Relaxed structures from a DFT study of these cases:
- the reaction Al(HCOO)2* + F* + HCOOH(g) → Al(HCOO)3* + HF(g) at the added Al atom (originally bonded to 5 F) on α-AlF3(01-12) with one added AlF3 unit
- the reaction Al(HCOO)3* → Al(HCOO)3(g) at the added Al atom (originally bonded to 5 F) on α-AlF3(01-12) with one added AlF3 unit
- the reaction Al* + 3 F* → AlF3(g) at the added Al atom (originally bonded to 5 F) on α-AlF3(01-12) with one added AlF3 unit
- the reaction Al* + 3 F* + 3 HCOOH(g) → Al(HCOO)3(g) + 3 HF(g) at the added Al atom (originally bonded to 5 F) on α-AlF3(01-12) with one added AlF3 unit
- the etch reaction AlF3(s) + 3 HCOOH(g) → Al(HCOO)3(g) + 3 HF(g) of bulk AlF3 (R-3c)
- the added Al atom (originally bonded to 5 F) carrying 2 HCOO (the surface has 2 F fewer) on α-AlF3(01-12) with one added AlF3 unit
- the added Al atom (originally bonded to 5 F) carrying 3 HCOO (the surface has 3 F fewer) on α-AlF3(01-12) with one added AlF3 unit

They can include metastable forms and reference structures, such as a clean host or a free molecule. Learned potentials proposed many of the starting structures, and made any amorphous part.

A slab (Al49C3F144H3O6), relaxed in r2SCAN+rVV10 with the first 56 atoms held:
205
Lattice="13.872 0 0 0.5614 13.8607 0 0 0 32.5" pbc="T T F"
F 6.68 0.451 6
F 13.616 0.451 6.001
F 3.353 3.916 6
F 10.285 3.914 6.001
F 6.958 7.379 6.001
F 13.898 7.383 6
F 3.633 10.847 6
F 10.57 10.849 6.001
F 1.965 0.369 7.363
F 8.901 0.369 7.363
F 3.991 1.794 7.396
F 10.927 1.794 7.397
F 5.574 3.834 7.363
F 12.509 3.834 7.362
F 0.663 5.26 7.395
F 7.6 5.259 7.396
F 2.246 7.3 7.363
F 9.181 7.299 7.362
F 4.272 8.725 7.396
F 11.207 8.725 7.395
F 5.854 10.765 7.363
F 12.791 10.765 7.363
F 0.944 12.19 7.396
F 7.88 12.19 7.396
Al 0.153 0.141 7.579
Al 7.089 0.141 7.579
Al 3.762 3.606 7.579
Al 10.697 3.606 7.58
Al 0.434 7.072 7.579
Al 7.37 7.071 7.579
Al 4.042 10.536 7.579
Al 10.978 10.537 7.579
Al 3.605 0.18 7.966
Al 10.541 0.18 7.967
Al 0.277 3.646 7.966
Al 7.214 3.645 7.967
Al 3.886 7.111 7.966
Al 10.822 7.111 7.965
Al 0.559 10.576 7.966
Al 7.494 10.576 7.966
F 6.93 1.913 8.076
F 13.866 1.913 8.076
F 2.002 3.298 8.083
F 8.938 3.297 8.086
F 3.603 5.378 8.076
F 10.539 5.378 8.075
F 5.611 6.763 8.085
F 12.546 6.763 8.082
F 7.211 8.843 8.075
F 14.147 8.843 8.077
F 2.283 10.227 8.084
F 9.219 10.228 8.083
F 3.883 12.308 8.076
F 10.819 12.308 8.077
F 5.891 13.693 8.084
F 12.827 13.693 8.084
F 11.071 3.342 9.418
F 0.812 6.804 9.416
F 7.747 6.807 9.426
F 4.423 10.249 9.413
F 11.354 10.271 9.425
F 8.045 13.729 9.416
F 4.119 3.358 9.463
F 1.069 13.755 9.466
F 3.28 0.626 9.595
F 10.253 0.606 9.622
F 6.912 4.068 9.618
F 13.845 4.075 9.607
F 3.572 7.518 9.62
F 10.499 7.541 9.612
F 7.184 10.998 9.616
F 14.116 10.995 9.617
F 5.473 0.595 10.832
F 4.565 12.394 10.813
F 0.665 2.012 10.928
F 7.63 2.014 10.881
F 9.066 4.075 10.882
F 4.273 5.474 10.932
F 11.203 5.491 10.877
F 5.733 7.524 10.882
F 12.664 7.538 10.865
F 0.945 8.945 10.872
F 7.879 8.946 10.892
F 2.411 10.982 10.875
F 9.347 10.995 10.886
F 11.499 12.414 10.887
F 12.405 0.607 10.961
F 2.136 4.061 10.953
Al 7.22 0.279 11.127
Al 10.809 3.746 11.131
Al 0.546 7.212 11.127
Al 7.482 7.203 11.142
Al 4.162 10.665 11.123
Al 11.102 10.677 11.141
Al 0.286 0.272 11.24
Al 3.894 3.731 11.23
Al 3.754 0.265 11.285
Al 0.404 3.75 11.318
Al 10.953 7.218 11.345
Al 10.688 0.285 11.363
Al 7.358 3.741 11.361
Al 4.018 7.201 11.36
Al 0.697 10.671 11.354
Al 7.632 10.677 11.35
F 3.508 2.008 11.625
F 10.417 2.051 11.618
F 5.627 3.389 11.611
F 12.518 3.433 11.583
F 7.104 5.506 11.622
F 14.019 5.521 11.589
F 2.257 6.895 11.619
F 9.202 6.892 11.616
F 3.776 8.971 11.611
F 10.704 8.98 11.617
F 12.813 10.343 11.617
F 5.878 10.355 11.612
F 7.384 12.442 11.612
F 14.32 12.417 11.635
F 2.585 13.781 11.595
F 9.492 13.811 11.607
F 6.912 0.745 12.868
F 10.521 4.226 12.874
F 7.172 7.665 12.884
F 14.088 7.683 12.864
F 3.859 11.141 12.862
F 10.796 11.144 12.883
F 0.056 0.664 12.997
F 0.699 3.513 13.029
F 3.695 4.154 12.977
F 4.789 13.751 12.963
F 11.045 0.004 13.083
F 7.76 3.48 13.085
F 4.409 6.956 13.08
F 11.343 6.95 13.07
F 1.084 10.364 13.073
F 8.016 10.407 13.075
F 4.323 2.071 14.245
F 2.203 0.659 14.272
F 9.067 0.642 14.44
F 11.213 2.168 14.395
F 0.885 5.628 14.421
F 2.375 7.569 14.408
F 9.321 7.59 14.416
F 4.549 9.07 14.42
F 11.476 9.086 14.421
F 6.005 11.038 14.429
F 1.257 12.489 14.383
F 8.168 12.539 14.415
Al 7.331 0.418 14.513
Al 10.89 3.892 14.522
F 5.77 4.103 14.473
F 12.634 4.167 14.537
F 7.884 5.616 14.463
Al 7.576 7.347 14.532
Al 0.634 7.377 14.505
Al 4.265 10.804 14.506
Al 11.201 10.828 14.531
F 12.945 11.034 14.46
Al 3.925 0.375 14.675
Al 0.474 0.372 14.781
Al 4.039 3.798 14.754
Al 0.534 3.861 14.796
Al 10.852 0.408 14.91
F 2.277 3.544 14.888
Al 7.488 3.859 14.947
Al 4.145 7.305 14.909
Al 11.077 7.345 14.903
Al 0.851 10.809 14.911
Al 7.775 10.794 14.911
F 5.686 0.068 15.057
F 12.607 0.072 15.086
F 0.173 2.136 15.06
F 9.289 3.54 15.114
F 3.824 5.538 15.132
F 10.743 5.546 15.122
F 5.954 7.025 15.117
F 12.883 7.044 15.103
F 0.525 9.004 15.145
F 7.453 8.997 15.135
F 2.657 10.482 15.114
F 9.571 10.488 15.101
F 4.139 12.481 15.095
F 7.181 2.046 15.15
F 11.062 12.464 15.155
F 3.658 0.856 16.327
O 1.029 0.22 16.514
F 10.563 0.857 16.492
F 4.156 3.276 16.49
F 3.836 7.745 16.49
F 10.802 7.742 16.498
F 0.594 11.191 16.52
F 7.487 11.211 16.496
F 7.27 4.25 16.553
O 0.344 4.385 16.562
O 1.773 2.901 17.325
C 1.047 3.896 17.491
Al 3.334 2.02 17.669
C 1.936 13.834 17.697
H 1.441 13.002 18.208
O 2.253 0.61 18.34
O 5.005 1.522 18.481
H 0.99 4.38 18.472
O 3.672 3.021 19.276
C 4.765 2.386 19.37
H 5.469 2.581 20.183

A slab (Al49C3F144H3O6), relaxed in r2SCAN+rVV10 with the first 56 atoms held:
205
Lattice="13.872 0 0 0.5614 13.8607 0 0 0 32.5" pbc="T T F"
F 6.68 0.451 6
F 13.616 0.451 6.001
F 3.353 3.916 6
F 10.285 3.914 6.001
F 6.958 7.379 6.001
F 13.898 7.383 6
F 3.633 10.847 6
F 10.57 10.849 6.001
F 1.965 0.369 7.363
F 8.901 0.369 7.363
F 3.991 1.794 7.396
F 10.927 1.794 7.397
F 5.574 3.834 7.363
F 12.509 3.834 7.362
F 0.663 5.26 7.395
F 7.6 5.259 7.396
F 2.246 7.3 7.363
F 9.181 7.299 7.362
F 4.272 8.725 7.396
F 11.207 8.725 7.395
F 5.854 10.765 7.363
F 12.791 10.765 7.363
F 0.944 12.19 7.396
F 7.88 12.19 7.396
Al 0.153 0.141 7.579
Al 7.089 0.141 7.579
Al 3.762 3.606 7.579
Al 10.697 3.606 7.58
Al 0.434 7.072 7.579
Al 7.37 7.071 7.579
Al 4.042 10.536 7.579
Al 10.978 10.537 7.579
Al 3.605 0.18 7.966
Al 10.541 0.18 7.967
Al 0.277 3.646 7.966
Al 7.214 3.645 7.967
Al 3.886 7.111 7.966
Al 10.822 7.111 7.965
Al 0.559 10.576 7.966
Al 7.494 10.576 7.966
F 6.93 1.913 8.076
F 13.866 1.913 8.076
F 2.002 3.298 8.083
F 8.938 3.297 8.086
F 3.603 5.378 8.076
F 10.539 5.378 8.075
F 5.611 6.763 8.085
F 12.546 6.763 8.082
F 7.211 8.843 8.075
F 14.147 8.843 8.077
F 2.283 10.227 8.084
F 9.219 10.228 8.083
F 3.883 12.308 8.076
F 10.819 12.308 8.077
F 5.891 13.693 8.084
F 12.827 13.693 8.084
F 11.08 3.342 9.417
F 0.81 6.797 9.414
F 7.751 6.806 9.421
F 4.422 10.261 9.417
F 11.352 10.27 9.421
F 8.036 13.731 9.417
F 4.121 3.357 9.463
F 1.069 13.756 9.469
F 3.294 0.605 9.612
F 10.25 0.61 9.619
F 6.91 4.08 9.611
F 13.858 4.058 9.616
F 3.568 7.523 9.616
F 10.5 7.54 9.611
F 7.172 11.004 9.613
F 14.107 10.997 9.611
F 5.466 0.595 10.86
F 7.627 2.016 10.864
F 9.078 4.082 10.869
F 4.276 5.475 10.932
F 11.211 5.492 10.876
F 5.734 7.528 10.862
F 12.665 7.535 10.869
F 0.936 8.935 10.863
F 7.878 8.953 10.877
F 2.405 10.982 10.865
F 9.337 10.999 10.869
F 4.569 12.398 10.857
F 11.489 12.416 10.882
F 12.402 0.602 10.966
F 0.673 2.006 10.954
F 2.141 4.057 10.963
Al 7.211 0.283 11.13
Al 10.821 3.747 11.13
Al 0.546 7.201 11.125
Al 7.482 7.21 11.134
Al 4.155 10.67 11.129
Al 11.09 10.679 11.134
Al 0.285 0.263 11.241
Al 3.9 3.73 11.228
Al 3.754 0.265 11.336
Al 0.415 3.741 11.343
Al 7.366 3.747 11.336
Al 4.02 7.207 11.349
Al 10.952 7.22 11.345
Al 0.689 10.663 11.335
Al 7.624 10.683 11.344
Al 10.679 0.287 11.358
F 3.509 2.012 11.637
F 10.418 2.055 11.614
F 5.637 3.391 11.603
F 12.529 3.424 11.592
F 7.107 5.51 11.615
F 14.023 5.51 11.591
F 2.262 6.891 11.611
F 9.2 6.896 11.614
F 3.769 8.977 11.604
F 10.698 8.981 11.61
F 12.803 10.343 11.605
F 5.871 10.354 11.616
F 7.38 12.447 11.613
F 14.317 12.406 11.631
F 2.581 13.777 11.614
F 9.482 13.82 11.606
F 6.893 0.761 12.874
F 10.561 4.229 12.875
F 14.093 7.632 12.868
F 7.169 7.695 12.866
F 3.834 11.149 12.871
F 10.762 11.141 12.869
F 0.054 0.649 12.996
F 7.814 3.463 13.041
F 3.694 4.139 12.974
F 1.088 10.321 13.041
F 4.755 13.796 13.046
F 11.011 0 13.077
F 0.713 3.537 13.072
F 4.429 6.987 13.061
F 11.332 6.963 13.072
F 8.007 10.418 13.067
F 5.818 4.148 14.333
F 12.92 11.034 14.349
F 1.23 12.446 14.33
F 2.182 0.64 14.365
F 4.316 2.081 14.36
F 11.221 2.16 14.378
F 7.912 5.644 14.359
F 2.372 7.573 14.378
F 9.32 7.618 14.433
F 4.54 9.093 14.414
F 11.462 9.093 14.446
F 5.985 11.06 14.411
F 8.13 12.563 14.399
Al 7.301 0.442 14.52
F 9.039 0.654 14.451
Al 10.924 3.887 14.526
Al 0.637 7.343 14.514
Al 7.578 7.372 14.511
Al 4.243 10.823 14.515
Al 11.179 10.832 14.516
F 12.666 4.141 14.634
F 0.9 5.603 14.569
Al 4.094 3.848 14.744
Al 0.435 0.32 14.768
Al 3.891 0.401 14.825
Al 7.523 3.899 14.844
Al 0.809 10.769 14.839
Al 10.825 0.408 14.902
F 2.333 3.556 14.948
Al 0.583 3.81 14.871
Al 4.148 7.337 14.887
Al 11.074 7.345 14.913
Al 7.752 10.816 14.899
F 12.568 0.045 15.051
F 5.678 0.106 15.145
F 0.19 2.083 15.065
F 7.167 2.093 15.134
F 9.305 3.54 15.075
F 10.746 5.545 15.108
F 3.832 5.585 15.064
F 5.965 7.034 15.107
F 12.873 7.032 15.094
F 0.504 8.979 15.106
F 7.435 9.02 15.123
F 2.626 10.49 15.115
F 9.547 10.505 15.091
F 4.131 12.475 15.162
F 11.047 12.46 15.154
F 7.332 4.352 16.446
F 0.449 11.097 16.441
O 0.888 0.044 16.508
F 3.602 0.804 16.512
F 10.545 0.872 16.482
O 4.42 3.51 16.501
F 10.804 7.723 16.512
F 3.832 7.768 16.469
F 7.459 11.246 16.482
O 0.403 4.173 16.679
O 1.787 2.581 17.297
C 5.038 3.101 17.517
C 1.823 13.268 17.524
C 1.018 3.529 17.575
H 6.029 3.506 17.727
H 1.377 12.295 17.735
Al 2.9 1.499 18.222
O 4.564 2.256 18.318
O 2.689 13.707 18.326
H 0.861 3.821 18.618
F 2.486 1.94 19.778

A slab (Al49C3F144H3O6), relaxed in r2SCAN+rVV10 with the first 56 atoms held:
205
Lattice="13.872 0 0 0.5614 13.8607 0 0 0 32.5" pbc="T T F"
F 6.68 0.451 6
F 13.616 0.451 6.001
F 3.353 3.916 6
F 10.285 3.914 6.001
F 6.958 7.379 6.001
F 13.898 7.383 6
F 3.633 10.847 6
F 10.57 10.849 6.001
F 1.965 0.369 7.363
F 8.901 0.369 7.363
F 3.991 1.794 7.396
F 10.927 1.794 7.397
F 5.574 3.834 7.363
F 12.509 3.834 7.362
F 0.663 5.26 7.395
F 7.6 5.259 7.396
F 2.246 7.3 7.363
F 9.181 7.299 7.362
F 4.272 8.725 7.396
F 11.207 8.725 7.395
F 5.854 10.765 7.363
F 12.791 10.765 7.363
F 0.944 12.19 7.396
F 7.88 12.19 7.396
Al 0.153 0.141 7.579
Al 7.089 0.141 7.579
Al 3.762 3.606 7.579
Al 10.697 3.606 7.58
Al 0.434 7.072 7.579
Al 7.37 7.071 7.579
Al 4.042 10.536 7.579
Al 10.978 10.537 7.579
Al 3.605 0.18 7.966
Al 10.541 0.18 7.967
Al 0.277 3.646 7.966
Al 7.214 3.645 7.967
Al 3.886 7.111 7.966
Al 10.822 7.111 7.965
Al 0.559 10.576 7.966
Al 7.494 10.576 7.966
F 6.93 1.913 8.076
F 13.866 1.913 8.076
F 2.002 3.298 8.083
F 8.938 3.297 8.086
F 3.603 5.378 8.076
F 10.539 5.378 8.075
F 5.611 6.763 8.085
F 12.546 6.763 8.082
F 7.211 8.843 8.075
F 14.147 8.843 8.077
F 2.283 10.227 8.084
F 9.219 10.228 8.083
F 3.883 12.308 8.076
F 10.819 12.308 8.077
F 5.891 13.693 8.084
F 12.827 13.693 8.084
F 11.078 3.344 9.421
F 0.809 6.802 9.418
F 7.751 6.805 9.421
F 4.42 10.258 9.417
F 11.352 10.271 9.422
F 8.037 13.731 9.417
F 4.122 3.356 9.457
F 1.072 13.756 9.461
F 3.291 0.608 9.607
F 10.246 0.611 9.618
F 6.916 4.075 9.615
F 13.854 4.059 9.616
F 3.566 7.521 9.616
F 10.505 7.538 9.613
F 7.174 11.002 9.613
F 14.112 10.992 9.614
F 4.567 12.395 10.846
F 5.468 0.595 10.854
F 0.674 2.011 10.948
F 7.627 2.015 10.873
F 9.079 4.083 10.881
F 4.275 5.474 10.931
F 11.212 5.491 10.885
F 5.734 7.526 10.862
F 12.666 7.54 10.879
F 0.937 8.935 10.876
F 7.878 8.95 10.88
F 2.405 10.982 10.875
F 9.338 10.998 10.873
F 11.49 12.417 10.881
F 12.4 0.603 10.954
F 2.137 4.056 10.952
Al 7.212 0.281 11.131
Al 10.821 3.747 11.138
Al 0.547 7.203 11.133
Al 7.482 7.207 11.134
Al 4.156 10.668 11.13
Al 11.092 10.68 11.135
Al 0.284 0.266 11.223
Al 3.896 3.727 11.216
Al 3.754 0.262 11.322
Al 0.413 3.746 11.346
Al 7.367 3.745 11.348
Al 4.02 7.207 11.348
Al 10.953 7.22 11.347
Al 0.69 10.664 11.347
Al 7.625 10.68 11.346
Al 10.678 0.288 11.355
F 3.509 2.008 11.627
F 10.418 2.055 11.615
F 5.633 3.392 11.603
F 12.529 3.422 11.596
F 7.106 5.509 11.618
F 14.02 5.514 11.591
F 2.262 6.888 11.614
F 9.2 6.895 11.613
F 3.768 8.975 11.602
F 10.698 8.982 11.613
F 12.804 10.345 11.609
F 5.873 10.351 11.614
F 7.379 12.444 11.612
F 14.315 12.411 11.625
F 2.58 13.777 11.603
F 9.482 13.816 11.604
F 6.903 0.752 12.877
F 10.566 4.222 12.891
F 14.101 7.628 12.886
F 7.166 7.684 12.868
F 3.844 11.14 12.874
F 10.773 11.147 12.872
F 0.048 0.669 12.969
F 3.663 4.133 12.956
F 4.768 13.779 13.022
F 11.001 0.007 13.076
F 7.818 3.47 13.055
F 0.704 3.566 13.083
F 4.424 6.998 13.062
F 11.336 6.961 13.072
F 1.077 10.32 13.056
F 8.008 10.413 13.069
F 2.195 0.654 14.319
F 4.317 2.07 14.32
F 5.805 4.149 14.293
F 1.244 12.454 14.282
F 11.198 2.163 14.395
F 7.909 5.638 14.407
F 2.37 7.588 14.399
F 9.317 7.618 14.412
F 4.539 9.089 14.45
F 11.463 9.093 14.43
F 12.926 11.032 14.394
F 5.988 11.055 14.415
F 8.134 12.557 14.402
Al 7.301 0.435 14.527
F 9.042 0.649 14.495
Al 10.909 3.891 14.548
Al 0.635 7.362 14.539
Al 7.576 7.366 14.514
Al 4.248 10.824 14.522
Al 11.182 10.831 14.519
F 0.895 5.613 14.626
Al 0.441 0.324 14.716
Al 4.086 3.84 14.705
F 12.657 4.133 14.691
Al 3.897 0.393 14.781
Al 10.832 0.403 14.907
Al 0.584 3.809 14.896
Al 7.49 3.89 14.875
Al 4.146 7.328 14.89
Al 11.067 7.353 14.906
Al 0.826 10.798 14.869
Al 7.755 10.809 14.903
F 12.576 0.035 15.015
F 2.331 3.523 14.962
F 3.813 5.577 15.029
F 5.671 0.097 15.13
F 0.192 2.081 15.051
F 7.158 2.085 15.125
F 9.288 3.56 15.12
F 10.742 5.556 15.112
F 5.96 7.026 15.099
F 12.866 7.051 15.105
F 7.435 9.011 15.127
F 2.633 10.494 15.118
F 9.552 10.499 15.091
F 4.131 12.486 15.142
F 0.51 9 15.151
F 11.045 12.459 15.154
O 0.941 0.058 16.422
O 4.427 3.47 16.429
F 3.619 0.798 16.498
F 10.615 0.845 16.503
F 7.217 4.311 16.472
F 3.845 7.704 16.49
F 10.783 7.739 16.502
F 0.519 11.207 16.463
F 7.466 11.233 16.485
O 0.455 4.12 16.711
O 1.825 2.568 17.516
C 1.332 13.696 17.644
C 1.049 3.529 17.662
C 4.648 3.583 17.659
H 5.294 4.391 18.011
H 14.339 13.114 17.972
Al 3.088 1.301 18.139
O 1.579 0.249 18.509
O 4.17 2.791 18.504
H 0.84 3.915 18.667
F 4.025 0.352 19.125
